Relaxed structures: P213 RhSi(110) on Im-3 CoSb3(110)

2 cells of RhSi(110) on 1 of CoSb3(110), with [1-1-1] along [1-1-1]; the film is strained by −3.6% and −3.6% in the plane and +3.8% along its normal. The learned potential PET-MAD placed the film on the substrate, for up to three pairs of terminations. DFT then relaxed up to 6 Å on each side of the interface, with the rest of the substrate held and the rest of the film rigid, and the same atoms of each slab alone.

The interface (16 Co, 32 Rh, 48 Sb and 32 Si atoms), relaxed in r2SCAN+rVV10:
128
Lattice="7.811 0 0 -2.6037 7.3643 0 0 0 51.84" pbc="T T F"
Co 3.855 0.066 6.519
Sb 2.55 1.949 7.242
Sb 4.385 4.216 7.298
Sb 0.074 5.483 7.302
Sb 5.278 0.052 8.423
Sb 6.793 2.501 8.415
Sb -1.632 6.685 9.318
Co 1.281 1.845 9.409
Co 3.938 5.501 9.425
Sb 1.728 4.322 9.463
Sb 3.483 1.268 10.481
Sb 5.135 3.628 10.539
Sb 0.049 5.488 11.502
Sb 0.03 1.807 11.591
Sb 3.524 6.73 11.61
Co 3.905 0 12.625
Co -1.302 3.682 12.625
Sb 1.694 0.64 13.639
Sb 5.169 5.554 13.639
Sb 5.169 1.868 13.739
Sb 0.039 3.74 14.752
Sb 1.694 6.081 14.752
Co 1.302 1.841 15.813
Sb 3.513 3.039 15.766
Co 3.905 5.523 15.813
Sb 6.902 0.643 15.861
Sb -1.694 4.965 16.875
Sb -0.039 7.306 16.875
Sb 5.246 1.814 17.888
Sb 0.91 3.042 17.988
Sb 2.642 5.493 17.988
Co 3.905 0 19.002
Co -1.302 3.682 19.002
Sb 2.565 1.872 20.016
Sb 4.298 4.322 20.016
Sb -0.039 5.551 20.116
Sb 5.246 0.058 21.13
Sb 6.902 2.399 21.13
Sb -1.694 6.721 22.144
Co 1.302 1.841 22.191
Sb 1.694 4.325 22.238
Co 3.905 5.523 22.191
Sb 3.513 1.283 23.252
Sb 5.169 3.624 23.252
Sb 0.039 5.496 24.266
Sb 0.039 1.811 24.366
Sb 3.513 6.724 24.366
Co 3.905 0 25.38
Co -1.302 3.682 25.38
Sb 1.701 0.625 26.388
Sb 5.167 5.569 26.383
Sb 5.176 1.877 26.501
Sb 0.108 3.775 27.432
Sb 1.733 6.125 27.558
Sb 3.468 3.144 28.43
Co 1.331 1.876 28.508
Sb 6.956 0.665 28.619
Co 3.954 5.572 28.609
Sb -1.563 5.094 29.465
Sb 2.676 0.065 29.678
Sb 5.233 2.016 30.534
Sb 0.96 2.999 30.687
Sb 2.932 5.232 31.178
Co -1.184 3.859 31.514
Si 5.43 5.573 32.422
Si 2.482 1.929 32.49
Rh 4.418 3.366 32.852
Si 5.369 1.06 33
Si 0.148 4.788 33.031
Rh -0.675 7.081 33.054
Rh 1.943 6.309 33.552
Rh -0.755 2.647 33.766
Rh 4.541 7.192 33.999
Rh 1.887 3.528 34.15
Si 3.656 5.011 34.63
Si 1.057 1.313 34.668
Rh 3.54 1.346 34.702
Rh -1.752 5.01 34.734
Si 5.315 2.805 35.35
Si 0.144 6.498 35.297
Si 5.347 0.022 35.727
Si 0.121 3.728 35.809
Rh 7.142 1.491 36.416
Si 2.747 2.916 36.412
Rh 1.948 5.219 36.417
Si 5.359 6.595 36.392
Rh 1.944 0.756 37.044
Rh 4.543 4.441 37.076
Rh 4.557 1.659 37.465
Rh -0.648 5.351 37.474
Rh 0.931 3.144 38.128
Rh 3.534 6.827 38.128
Si 6.32 3.145 38.157
Si 1.113 6.827 38.157
Si 0.137 0.952 38.755
Si 2.74 4.635 38.755
Si 2.74 1.872 39.208
Si 5.343 5.554 39.208
Si 5.361 1.067 39.805
Rh 4.545 3.346 39.832
Si 0.154 4.749 39.805
Rh -0.662 7.028 39.832
Rh -0.667 2.604 40.472
Rh 1.937 6.286 40.472
Rh 1.957 3.509 40.834
Rh 4.561 7.191 40.834
Si 1.131 1.314 41.546
Rh 3.521 1.307 41.536
Rh -1.687 4.989 41.536
Si 3.735 4.996 41.546
Si 5.341 2.814 42.184
Si 0.134 6.496 42.184
Si 5.379 0.034 42.597
Si 0.172 3.716 42.597
Rh 7.212 1.485 43.135
Rh 2.005 5.167 43.135
Si 2.801 2.879 43.368
Si 5.405 6.561 43.368
Rh 1.968 0.755 43.968
Rh 4.572 4.438 43.968
Rh 4.654 1.67 44.198
Rh -0.554 5.352 44.198
Rh 0.887 3.13 44.888
Si 6.337 3.182 44.899
Rh 3.49 6.812 44.888
Si 1.13 6.864 44.899
Si 0.076 0.953 45.435
Si 2.68 4.635 45.435

The strained slab of P213 RhSi(110) alone (32 Rh and 32 Si atoms), relaxed in r2SCAN+rVV10:
64
Lattice="7.811 0 0 -2.6037 7.3643 0 0 0 25.92" pbc="T T F"
Si 2.817 1.841 6.437
Si 5.421 5.523 6.437
Si 5.441 1.136 6.947
Si 0.233 4.818 6.947
Rh 4.579 3.35 7.027
Rh -0.628 7.032 7.027
Rh -0.644 2.748 7.718
Rh 1.959 6.43 7.718
Rh 1.991 3.569 7.936
Rh 4.595 7.252 7.936
Si 1.089 1.373 8.58
Si 3.692 5.055 8.58
Rh 3.513 1.381 8.739
Rh -1.695 5.064 8.739
Si 5.366 2.841 9.301
Si 0.159 6.523 9.301
Si 5.402 0.06 9.75
Si 0.195 3.742 9.75
Rh 7.192 1.526 10.389
Si 2.805 2.96 10.379
Rh 1.985 5.209 10.389
Si 5.409 6.642 10.379
Rh 1.993 0.794 11.066
Rh 4.597 4.476 11.066
Rh 4.612 1.702 11.457
Rh -0.595 5.384 11.457
Rh 0.971 3.176 12.107
Si 6.361 3.177 12.135
Si 1.154 6.859 12.135
Rh 3.575 6.859 12.107
Si 0.178 0.984 12.734
Si 2.781 4.667 12.734
Si 2.781 1.904 13.187
Si 5.384 5.586 13.187
Si 5.402 1.099 13.784
Rh 4.586 3.378 13.811
Si 0.195 4.781 13.784
Rh -0.621 7.06 13.811
Rh -0.626 2.636 14.451
Rh 1.977 6.318 14.451
Rh 1.998 3.541 14.813
Rh 4.601 7.223 14.813
Si 1.172 1.346 15.525
Rh 3.562 1.339 15.514
Rh -1.646 5.021 15.514
Si 3.776 5.028 15.525
Si 5.382 2.846 16.163
Si 0.175 6.528 16.163
Si 5.42 0.066 16.576
Si 0.213 3.748 16.576
Rh 7.253 1.517 17.113
Rh 2.046 5.199 17.113
Si 2.842 2.911 17.347
Si 5.446 6.593 17.347
Rh 2.009 0.787 17.947
Rh 4.613 4.47 17.947
Rh 4.694 1.702 18.177
Rh -0.513 5.384 18.177
Rh 0.928 3.162 18.867
Si 6.378 3.214 18.878
Rh 3.531 6.844 18.867
Si 1.171 6.896 18.878
Si 0.117 0.985 19.414
Si 2.721 4.667 19.414

The interface (16 Co, 32 Rh, 48 Sb and 32 Si atoms), relaxed in r2SCAN+rVV10:
128
Lattice="7.811 0 0 -2.6037 7.3643 0 0 0 53.76" pbc="T T F"
Co 3.841 5.29 7.433
Sb 1.929 3.842 7.573
Sb 3.52 1.29 8.271
Sb 5.198 3.575 8.365
Sb 0 1.815 9.303
Sb 3.469 6.766 9.303
Sb 0.364 5.242 9.493
Co 1.286 7.354 10.413
Co -1.289 3.678 10.46
Sb 1.655 0.65 11.369
Sb 5.154 5.577 11.388
Sb 5.184 1.85 11.505
Sb 0.037 3.739 12.568
Sb 1.691 6.09 12.558
Sb 3.513 3.039 13.543
Sb 6.902 0.643 13.637
Co 1.302 1.841 13.59
Co 3.905 5.523 13.59
Sb -1.694 4.965 14.651
Sb -0.039 7.306 14.651
Sb 5.246 1.814 15.665
Sb 0.91 3.042 15.765
Sb 2.642 5.493 15.765
Co 3.905 0 16.779
Co -1.302 3.682 16.779
Sb 2.565 1.872 17.793
Sb 4.298 4.322 17.793
Sb -0.039 5.551 17.893
Sb 5.246 0.058 18.907
Sb 6.902 2.399 18.907
Sb -1.694 6.721 19.921
Co 1.302 1.841 19.968
Sb 1.694 4.325 20.015
Co 3.905 5.523 19.968
Sb 3.513 1.283 21.029
Sb 5.169 3.624 21.029
Sb 0.039 5.496 22.043
Sb 0.039 1.811 22.143
Sb 3.513 6.724 22.143
Co 3.905 0 23.157
Co -1.302 3.682 23.157
Sb 1.694 0.64 24.171
Sb 5.169 5.554 24.171
Sb 5.169 1.868 24.271
Sb 0.039 3.74 25.284
Sb 1.694 6.081 25.284
Co 1.302 1.841 26.346
Sb 3.513 3.039 26.298
Co 3.905 5.523 26.346
Sb 6.902 0.643 26.393
Sb -1.688 4.967 27.393
Sb -0.04 7.296 27.388
Sb 5.226 1.837 28.39
Sb 0.945 3.061 28.512
Sb 2.675 5.476 28.562
Co 3.877 0.001 29.514
Co -1.284 3.681 29.499
Sb 2.627 1.923 30.549
Sb 4.383 4.277 30.684
Sb -0.165 5.625 30.651
Sb 5.312 0.051 31.523
Sb -0.812 2.391 31.536
Sb -2.091 6.864 32.407
Co 1.341 1.774 32.587
Si 3.029 0.498 33.388
Si 5.695 4.02 33.401
Rh -0.199 5.519 33.767
Rh 5.001 1.792 33.91
Si 0.657 3.313 34.008
Si 3.176 6.873 34.04
Rh -0.184 1.152 34.794
Rh 2.392 4.806 34.753
Rh 5.029 5.716 34.914
Rh 2.426 2.047 35.06
Si 4.168 3.498 35.644
Rh 1.329 7.172 35.64
Rh -1.227 3.542 35.659
Si -1.054 7.148 35.672
Si 5.763 1.308 36.284
Si 0.589 4.975 36.29
Si 0.604 2.213 36.799
Si 3.21 5.881 36.763
Si 3.232 1.4 37.364
Rh 2.42 3.673 37.43
Si 5.838 5.089 37.366
Rh 5.006 7.333 37.39
Rh 5.03 2.937 38.027
Rh -0.182 6.607 38.045
Rh 5.032 0.161 38.441
Rh -0.176 3.837 38.452
Rh 1.407 1.63 39.109
Si 6.797 1.631 39.138
Si 1.589 5.313 39.138
Rh 4.011 5.313 39.109
Si 3.217 3.12 39.736
Si -1.99 6.803 39.736
Si 3.216 0.358 40.189
Si 5.82 4.04 40.189
Rh 5.022 1.832 40.813
Si 0.631 3.235 40.786
Rh -0.186 5.514 40.813
Si 3.234 6.917 40.786
Rh -0.19 1.09 41.453
Rh 2.413 4.772 41.453
Rh 2.434 1.995 41.815
Rh 5.037 5.677 41.815
Rh -1.21 3.475 42.517
Si 4.211 3.482 42.527
Si -0.996 7.164 42.527
Rh 1.394 7.158 42.517
Si 5.818 1.3 43.165
Si 0.611 4.982 43.165
Si 0.648 2.202 43.578
Si 3.252 5.884 43.578
Rh 2.482 3.653 44.116
Rh 5.085 7.335 44.116
Si 3.278 1.365 44.349
Si 5.882 5.047 44.349
Rh 5.049 2.924 44.949
Rh -0.159 6.606 44.949
Rh 5.13 0.156 45.179
Rh -0.077 3.838 45.179
Rh 1.364 1.616 45.869
Si 6.814 1.668 45.88
Si 1.607 5.35 45.88
Rh 3.967 5.298 45.869
Si 3.156 3.121 46.416
Si -2.051 6.803 46.416
